Relaxed crystal structures

ZnW2O5 (Cmmm), relaxed in r2SCAN:
{"group": "Cmmm", "cell": {"a": 4.096, "b": 12.424, "c": 3.79}, "sites": [["Zn", "2a", 0, 0, 0], ["W", "4i", 0, 0.325, 0], ["O", "2b", 0.5, 0, 0], ["O", "4i", 0, 0.1532, 0], ["O", "4j", 0, 0.3281, 0.5]]}

ZnW2O5 (P3m1), relaxed in r2SCAN:
{"group": "P3m1", "cell": {"a": 5.761, "c": 24.681}, "sites": [["W", "3d", 0.148, 0.852, 0], ["O", "1a", 0, 0, 0.0573], ["O", "3d", 0.4896, 0.5104, 0.0468], ["O", "1b", "1/3", "2/3", 0.962], ["O", "3d", 0.8263, 0.1737, 0.9518], ["Zn", "1c", "2/3", "1/3", 0.0815], ["Zn", "1b", "1/3", "2/3", 0.109], ["W", "3d", 0.8542, 0.1458, 0.2031], ["O", "1a", 0, 0, 0.2611], ["O", "3d", 0.5114, 0.4886, 0.2493], ["O", "1c", "2/3", "1/3", 0.1603], ["O", "3d", 0.1669, 0.8331, 0.1553], ["Zn", "1b", "1/3", "2/3", 0.2837], ["Zn", "1c", "2/3", "1/3", 0.3117], ["W", "3d", 0.1458, 0.8542, 0.4056], ["O", "1a", 0, 0, 0.4636], ["O", "3d", 0.4886, 0.5114, 0.4519], ["O", "1b", "1/3", "2/3", 0.3627], ["O", "3d", 0.8331, 0.1669, 0.3578], ["Zn", "1c", "2/3", "1/3", 0.4862], ["Zn", "1b", "1/3", "2/3", 0.5142], ["W", "3d", 0.8542, 0.1458, 0.6082], ["O", "1a", 0, 0, 0.6661], ["O", "3d", 0.5114, 0.4886, 0.6544], ["O", "1c", "2/3", "1/3", 0.5652], ["O", "3d", 0.1669, 0.8331, 0.5604], ["Zn", "1b", "1/3", "2/3", 0.6887], ["Zn", "1c", "2/3", "1/3", 0.7169], ["W", "3d", 0.1457, 0.8543, 0.8105], ["O", "1a", 0, 0, 0.8679], ["O", "3d", 0.5023, 0.4977, 0.8539], ["O", "1b", "1/3", "2/3", 0.7683], ["O", "3d", 0.835, 0.165, 0.7619], ["W", "1c", "2/3", "1/3", 0.9013]]}

ZnW2O5 (P21), relaxed in r2SCAN:
{"group": "P2_1", "cell": {"a": 12.574, "b": 9.975, "c": 5.794, "beta": 96.83}, "sites": [["W", "2a", 0.5429, 0.2576, 0.1625], ["W", "2a", 0.5243, 0.2597, 0.6042], ["W", "2a", 0.7139, 0.2495, 0.423], ["W", "2a", 0.9382, 0.25, 0.7646], ["W", "2a", 0.9385, 0.2492, 0.1994], ["W", "2a", 0.1136, 0.2494, 0.0267], ["W", "2a", 0.338, 0.2495, 0.3645], ["W", "2a", 0.3329, 0.2499, 0.7906], ["O", "2a", 0.6029, 0.3955, 0.4169], ["O", "2a", 0.5905, 0.3589, 0.9038], ["O", "2a", 0.802, 0.3619, 0.2159], ["O", "2a", 0.8043, 0.366, 0.6811], ["O", "2a", -0.0033, 0.393, -0.0024], ["O", "2a", 0.9897, 0.3634, 0.4944], ["O", "2a", 0.2039, 0.3667, 0.2777], ["O", "2a", 0.2039, 0.3638, 0.8159], ["O", "2a", 0.3965, 0.3925, 0.6039], ["O", "2a", 0.3934, 0.3586, 0.0972], ["O", "2a", 0.46, 0.1238, 0.3381], ["O", "2a", 0.4656, 0.1545, 0.872], ["O", "2a", 0.6631, 0.1303, 0.1672], ["O", "2a", 0.6635, 0.1451, 0.6609], ["O", "2a", 0.8637, 0.1437, 0.4617], ["O", "2a", 0.863, 0.131, 0.962], ["O", "2a", 0.0647, 0.1327, 0.2643], ["O", "2a", 0.0645, 0.1326, 0.7631], ["O", "2a", 0.2622, 0.1442, 0.0579], ["O", "2a", 0.2646, 0.1263, 0.5606], ["Zn", "2a", 0.7272, 0.4483, 0.9244], ["Zn", "2a", 0.1316, 0.4482, 0.5284], ["Zn", "2a", 0.8694, 0.5157, 0.4685], ["Zn", "2a", 0.2783, 0.523, 0.0786]]}

ZnW2O5 (R3m), relaxed in r2SCAN:
{"group": "R3m", "cell": {"a": 5.782, "c": 74.545}, "sites": [["W", "9b", 0.1459, 0.8541, 0], ["O", "3a", 0, 0, 0.0191], ["O", "9b", 0.4891, 0.5109, 0.015], ["O", "3a", 0, 0, 0.3191], ["O", "9b", 0.8347, 0.1653, 0.9839], ["Zn", "3a", 0, 0, 0.6933], ["Zn", "3a", 0, 0, 0.3695], ["Zn", "3a", 0, 0, 0.6373], ["W", "9b", 0.8543, 0.1457, 0.0668], ["O", "3a", 0, 0, 0.0859], ["O", "9b", 0.5112, 0.4888, 0.0819], ["O", "3a", 0, 0, 0.7193], ["O", "9b", 0.1662, 0.8338, 0.0509], ["Zn", "3a", 0, 0, 0.4268], ["Zn", "3a", 0, 0, 0.7697], ["W", "9b", 0.1457, 0.8543, 0.1336], ["O", "3a", 0, 0, 0.1527], ["O", "9b", 0.4889, 0.5111, 0.1487], ["O", "3a", 0, 0, 0.4527], ["O", "9b", 0.8338, 0.1662, 0.1177], ["Zn", "3a", 0, 0, 0.8269], ["Zn", "3a", 0, 0, 0.5033], ["W", "9b", 0.8546, 0.1454, 0.2004], ["O", "3a", 0, 0, 0.2194], ["O", "9b", 0.4967, 0.5033, 0.2143], ["O", "3a", 0, 0, 0.8531], ["O", "9b", 0.164, 0.836, 0.1842], ["W", "3a", 0, 0, 0.5634], ["W", "9b", 0.5205, 0.4795, 0.2642], ["O", "3a", 0, 0, 0.9119], ["O", "9b", 0.1836, 0.8164, 0.2493], ["O", "3a", 0, 0, 0.612], ["O", "9b", 0.8308, 0.1692, 0.2805], ["Zn", "3a", 0, 0, 0.2928]]}

ZnW2O5 (P1), relaxed in r2SCAN:
{"group": "P1", "cell": {"a": 12.386, "b": 5.04, "c": 5.726, "alpha": 89.61, "beta": 96.43, "gamma": 91.47}, "sites": [["W", "1a", 0.542, 0, 0.167], ["W", "1a", 0.5386, 0.0022, 0.6223], ["W", "1a", 0.7129, 0.9948, 0.442], ["W", "1a", 0.9445, 1.0165, 0.7822], ["W", "1a", 0.945, 1.0159, 0.2111], ["W", "1a", 0.1258, 0.0094, 0.0396], ["W", "1a", 0.3377, 0.496, 0.2993], ["W", "1a", 0.3449, 0.5049, 0.8824], ["O", "1a", 0.6036, 0.2805, 0.4105], ["O", "1a", 0.5961, 0.2093, 0.9039], ["O", "1a", 0.8023, 0.2279, 0.2149], ["O", "1a", 0.8021, 0.2287, 0.7059], ["O", "1a", 0.0084, 0.2989, 0.0103], ["O", "1a", -0.0043, 0.2489, 0.5078], ["O", "1a", 0.2104, 0.2467, 0.293], ["O", "1a", 0.2106, 0.2537, 0.8273], ["O", "1a", 0.4029, 0.2658, 0.6042], ["O", "1a", 0.4163, 0.2514, 0.1139], ["O", "1a", 0.4562, 0.7705, 0.3723], ["O", "1a", 0.4625, 0.7754, 0.8819], ["O", "1a", 0.6652, 0.7567, 0.1773], ["O", "1a", 0.6609, 0.7546, 0.678], ["O", "1a", 0.8682, 0.822, 0.4799], ["O", "1a", 0.8688, 0.771, 0.9792], ["O", "1a", 0.0704, 0.786, 0.2849], ["O", "1a", 0.0698, 0.7877, 0.7703], ["O", "1a", 0.2592, 0.749, 0.0715], ["O", "1a", 0.2673, 0.6746, 0.5745], ["Zn", "1a", 0.7228, 0.4836, 0.9411], ["Zn", "1a", 0.1132, 0.5154, 0.5454], ["Zn", "1a", 0.8566, 0.4621, 0.4702], ["Zn", "1a", 0.2612, 0.0422, 0.5792]]}

Zn2W3O8 (R3m), no spin, relaxed in r2SCAN:
{"group": "R3m", "cell": {"a": 5.793, "c": 15.401}, "sites": [["W", "9b", 0.8553, 0.1447, 0], ["O", "3a", 0, 0, 0.0935], ["O", "9b", 0.5085, 0.4915, 0.0732], ["O", "3a", 0, 0, 0.5971], ["O", "9b", 0.1585, 0.8415, 0.9195], ["Zn", "3a", 0, 0, 0.469], ["Zn", "3a", 0, 0, 0.8271]]}

ZnW2O5 (Pbca), relaxed in r2SCAN:
{"group": "Pbca", "cell": {"a": 5.074, "b": 5.619, "c": 25.114}, "sites": [["Zn", "8c", 0.0252, 0.2214, 0.2235], ["W", "8c", 0.0097, 0.6529, 0.0507], ["W", "8c", 0.0134, 0.1377, 0.8637], ["O", "8c", 0.1367, 0.6282, 0.7147], ["O", "8c", 0.1922, 0.1518, 0.5219], ["O", "8c", 0.2131, 0.6508, 0.3351], ["O", "8c", 0.2155, 0.0644, 0.9288], ["O", "8c", 0.2184, 0.5781, 0.1178]]}
